Relaxed structures: R-3c NdAlO3(11-20) on F-43m ZnTe(110)

2 cells of NdAlO3(11-20) on 3 of ZnTe(110), with [2-201] along [1-1-2]; the film is strained by +0.3% and −0.9% in the plane and +0.2% along its normal. The learned potential PET-MAD placed the film on the substrate, for up to three pairs of terminations. DFT then relaxed up to 6 Å on each side of the interface, with the rest of the substrate held and the rest of the film rigid, and the same atoms of each slab alone.

The interface (28 Al, 28 Nd, 84 O, 27 Te and 27 Zn atoms), relaxed in r2SCAN+rVV10:
194
Lattice="4.303 6.0853 0 -8.606 6.0853 0 0 0 51.2" pbc="T T F"
Te -2.155 4.4 6.884
Te 2.148 4.4 6.884
Te -2.155 10.485 6.884
Zn -4.308 5.62 7.612
Zn -0.005 5.62 7.612
Zn -4.308 11.705 7.612
Zn -2.153 3.059 9.145
Zn 2.15 3.059 9.145
Zn -2.153 9.144 9.145
Te -0.003 1.528 9.25
Te -4.306 7.613 9.25
Te -0.003 7.614 9.25
Te -2.151 4.547 11.353
Te 2.152 4.547 11.353
Zn -4.302 6.075 11.397
Zn 0.001 6.075 11.397
Te -2.151 10.633 11.353
Zn -4.302 12.16 11.397
Te 0 1.521 13.519
Zn -2.151 3.043 13.519
Zn 2.151 3.043 13.519
Te -4.303 7.607 13.519
Te 0 7.607 13.519
Zn -2.151 9.128 13.519
Zn 0 0 15.671
Te -6.454 4.564 15.671
Te -2.151 4.564 15.671
Te 2.151 4.564 15.671
Zn -4.303 6.085 15.671
Zn 0 6.085 15.671
Te 0 1.521 17.822
Zn -2.151 3.043 17.822
Zn 2.151 3.043 17.822
Te -4.303 7.607 17.822
Te 0 7.607 17.822
Zn -2.151 9.128 17.822
Te -6.492 4.6 19.946
Te 2.164 4.574 19.908
Zn -0.024 0.065 20.031
Te -2.113 4.589 20.004
Zn -4.305 6.08 19.993
Zn 0.039 6.095 19.975
Zn 2.031 3.026 21.999
Te 0.067 7.768 22.011
Zn -2.178 9.059 21.987
Te -4.383 7.621 22.144
Zn -2.01 3.12 22.202
Te 0.014 1.432 22.287
Te 1.865 4.769 23.922
Zn -4.339 5.949 24.146
Zn -4.315 11.585 24.16
Te -2.061 10.302 24.281
Te -2.014 4.745 24.354
Zn -0.041 6.651 24.351
O -0.113 7.926 25.915
O -4.209 6.346 26.077
O -4.517 11.398 26.145
O 0.237 3.099 26.209
Nd -4.292 4.123 27.017
Nd 2.12 4.176 27.025
Nd -2.184 7.214 26.98
O -4.387 8.806 26.956
O 0.046 5.636 27.073
Al -0.959 4.077 27.151
Al 0.932 7.233 27.25
Al -3.38 10.372 27.173
Nd -0.01 1.184 27.279
O -2.22 2.629 27.296
O -6.474 5.769 27.335
Al -5.27 7.205 27.263
O -2.103 9.318 28.124
O -2.258 5.136 28.159
O 2.194 6.31 28.293
O -6.518 8.181 28.309
O -4.352 6.706 28.699
O -0.012 7.795 28.65
O -4.231 10.846 28.718
O -0.169 3.585 28.753
O -4.335 4.19 29.495
O -0.009 1.135 29.669
Nd -2.194 2.654 29.809
Al 1.026 2.682 29.846
Nd -6.467 5.729 29.808
Al -3.269 5.707 29.777
Nd -0.038 5.692 29.812
Al 3.221 5.7 29.832
Nd -4.335 8.773 29.837
Al -1.089 8.757 29.777
O 2.111 4.199 30.03
O -2.171 7.231 30.018
O -2.192 4.755 31.008
O 2.132 6.651 31.049
O -2.166 9.705 31.004
O -6.477 7.822 31.052
O -4.349 6.243 31.249
O -0.003 8.216 31.237
O -0.035 3.225 31.287
O -4.322 11.224 31.272
O -0.028 5.71 32.22
O -4.331 8.752 32.22
Nd -0.026 1.145 32.479
Nd -4.329 4.188 32.479
Al -1.103 4.188 32.482
Nd 2.126 4.188 32.487
Al -5.406 7.23 32.482
Nd -2.177 7.231 32.487
Al 1.048 7.231 32.482
Al -3.255 10.273 32.482
O -2.179 2.666 32.743
O -6.482 5.709 32.743
O 0.083 3.567 33.836
O -2.069 5.088 33.792
O 2.014 6.333 33.793
O -4.22 6.61 33.836
O -0.139 7.853 33.834
O -6.372 8.13 33.792
O -2.289 9.376 33.793
O -4.442 10.896 33.834
O -0.028 1.146 34.884
O -4.331 4.188 34.884
Al 1.048 2.667 35.146
Al -3.255 5.709 35.146
Nd -0.026 5.709 35.143
Al 3.2 5.709 35.146
Nd -4.329 8.752 35.143
Al -1.103 8.752 35.146
Nd -2.177 2.667 35.151
Nd -6.48 5.71 35.151
O 2.124 4.188 35.407
O -2.179 7.23 35.407
O -0.139 3.289 36.498
O -2.289 4.812 36.457
O -4.442 6.332 36.498
O 2.234 6.609 36.455
O -6.592 7.854 36.457
O 0.083 8.131 36.5
O -2.069 9.652 36.455
O -4.22 11.174 36.5
O -0.028 5.71 37.548
O -4.331 8.752 37.548
Nd -0.026 1.145 37.807
Nd -4.329 4.188 37.807
Al -1.103 4.188 37.81
Nd 2.126 4.188 37.814
Al -5.406 7.23 37.81
Nd -2.177 7.231 37.814
Al 1.048 7.231 37.81
Al -3.255 10.273 37.81
O -2.179 2.666 38.071
O -6.482 5.709 38.071
O -2.16 5.111 39.063
O 2.103 6.307 39.064
O -6.463 8.154 39.063
O -2.2 9.349 39.064
O -0.011 3.579 39.239
O -4.314 6.621 39.239
O -0.045 7.843 39.238
O -4.348 10.886 39.238
O -0.031 1.147 40.352
O -4.334 4.19 40.352
Nd -2.177 2.669 40.495
Al 1.054 2.675 40.509
Nd -6.48 5.712 40.495
Al -3.249 5.717 40.509
Nd -0.026 5.71 40.534
Al 3.191 5.703 40.509
Al -1.112 8.746 40.509
Nd -4.329 8.753 40.534
O 2.124 4.188 40.677
O -2.179 7.231 40.677
O -2.136 4.811 41.65
O 2.074 6.608 41.649
O -6.439 7.854 41.65
O -2.229 9.651 41.649
O -0.012 3.325 42.072
O -4.315 6.368 42.072
O -0.046 8.1 42.077
O -4.349 11.143 42.077
Al -1.292 4.292 43.147
Al 1.233 7.133 43.147
Al -5.595 7.335 43.147
Al -3.07 10.176 43.147
Nd 2.123 4.193 43.248
O -0.031 5.712 43.199
Nd -2.18 7.236 43.248
O -4.334 8.754 43.199
Nd -0.027 1.149 43.33
Nd -4.33 4.192 43.33
O -2.178 2.668 43.4
O -6.481 5.711 43.4
O -2.446 5.178 44.258
O 2.388 6.245 44.257
O -6.749 8.22 44.258
O -1.915 9.288 44.257

The strained slab of R-3c NdAlO3(11-20) alone (28 Al, 28 Nd and 84 O atoms), relaxed in r2SCAN+rVV10:
140
Lattice="4.303 6.0853 0 -8.606 6.0853 0 0 0 32" pbc="T T F"
O 0.251 3.197 6.981
O -4.051 6.24 6.981
O -0.303 8.251 6.981
O -4.606 11.293 6.981
O -0.025 5.724 7.8
O -4.328 8.767 7.8
Nd 2.126 4.203 7.904
Nd -2.177 7.246 7.904
Nd -0.026 1.16 7.984
Al -0.904 4.107 8.046
Nd -4.329 4.203 7.984
Al -5.207 7.15 8.046
Al 0.852 7.341 8.046
Al -3.451 10.384 8.046
O -2.177 2.682 8.063
O -6.481 5.724 8.063
O -2.212 5.113 9.082
O 2.16 6.336 9.083
O -6.514 8.156 9.082
O -2.143 9.379 9.083
O -0.098 3.629 9.58
O -4.401 6.672 9.58
O 0.046 7.819 9.58
O -4.256 10.861 9.58
O -0.026 1.16 10.434
O -4.328 4.203 10.434
Nd -2.177 2.681 10.638
Nd -6.48 5.724 10.638
Al 1.037 2.675 10.663
Al -3.266 5.718 10.663
Nd -0.026 5.724 10.684
Al 3.214 5.731 10.663
Nd -4.329 8.767 10.684
Al -1.089 8.774 10.663
O 2.126 4.203 10.858
O -2.177 7.246 10.858
O -2.18 4.775 11.882
O 2.128 6.673 11.883
O -6.483 7.818 11.882
O -2.175 9.716 11.883
O -0.031 3.23 12.123
O -4.334 6.272 12.123
O -0.02 8.219 12.122
O -4.323 11.262 12.122
O -0.027 5.725 13.074
O -4.33 8.768 13.074
Nd -0.025 1.16 13.333
Nd -4.328 4.203 13.333
Al -1.102 4.203 13.336
Nd 2.127 4.203 13.341
Al -5.405 7.246 13.336
Nd -2.176 7.246 13.341
Al 1.049 7.246 13.336
Al -3.254 10.289 13.336
O -2.178 2.682 13.598
O -6.48 5.724 13.598
O -2.068 5.103 14.646
O 2.015 6.348 14.647
O -6.371 8.146 14.646
O -2.288 9.391 14.647
O 0.084 3.583 14.69
O -4.219 6.625 14.69
O -0.138 7.869 14.688
O -4.44 10.911 14.688
O -0.027 1.161 15.738
O -4.33 4.204 15.738
Nd -2.176 2.682 16.005
Al 1.049 2.682 16
Nd -6.479 5.725 16.005
Al -3.254 5.725 16
Nd -0.025 5.724 15.997
Al 3.201 5.724 16
Nd -4.328 8.767 15.997
Al -1.102 8.767 16
O 2.125 4.203 16.261
O -2.178 7.245 16.261
O -2.288 4.827 17.311
O 2.235 6.624 17.309
O -6.591 7.87 17.311
O -2.068 9.667 17.309
O -0.138 3.304 17.352
O -4.44 6.347 17.352
O 0.084 8.147 17.354
O -4.219 11.189 17.354
O -0.027 5.725 18.401
O -4.33 8.768 18.401
Nd -0.025 1.16 18.661
Nd -4.328 4.203 18.661
Al -1.102 4.203 18.664
Nd 2.127 4.203 18.668
Al -5.405 7.246 18.664
Nd -2.176 7.246 18.668
Al 1.049 7.246 18.664
Al -3.254 10.289 18.664
O -2.178 2.682 18.925
O -6.48 5.724 18.925
O -2.159 5.127 19.917
O 2.104 6.322 19.918
O -6.462 8.169 19.917
O -2.199 9.365 19.918
O -0.01 3.594 20.093
O -4.313 6.637 20.093
O -0.044 7.859 20.092
O -4.347 10.902 20.092
O -0.03 1.162 21.206
O -4.333 4.205 21.206
Nd -2.176 2.684 21.349
Nd -6.478 5.727 21.349
Al 1.056 2.69 21.363
Al -3.248 5.733 21.363
Nd -0.025 5.726 21.387
Al 3.192 5.718 21.363
Nd -4.328 8.768 21.387
Al -1.111 8.761 21.363
O 2.125 4.203 21.531
O -2.178 7.246 21.531
O -2.135 4.827 22.504
O 2.075 6.623 22.503
O -6.438 7.869 22.504
O -2.228 9.666 22.503
O -0.011 3.341 22.926
O -4.313 6.383 22.926
O -0.045 8.115 22.931
O -4.348 11.158 22.931
Al -1.291 4.307 24.001
Al 1.234 7.148 24.001
Al -5.594 7.35 24.001
Al -3.068 10.191 24.001
Nd 2.124 4.208 24.102
O -0.03 5.727 24.053
Nd -2.179 7.251 24.102
O -4.333 8.77 24.053
Nd -0.026 1.164 24.184
Nd -4.329 4.207 24.184
O -2.177 2.683 24.254
O -6.48 5.726 24.254
O -2.445 5.193 25.111
O 2.389 6.261 25.111
O -6.748 8.236 25.111
O -1.914 9.303 25.111
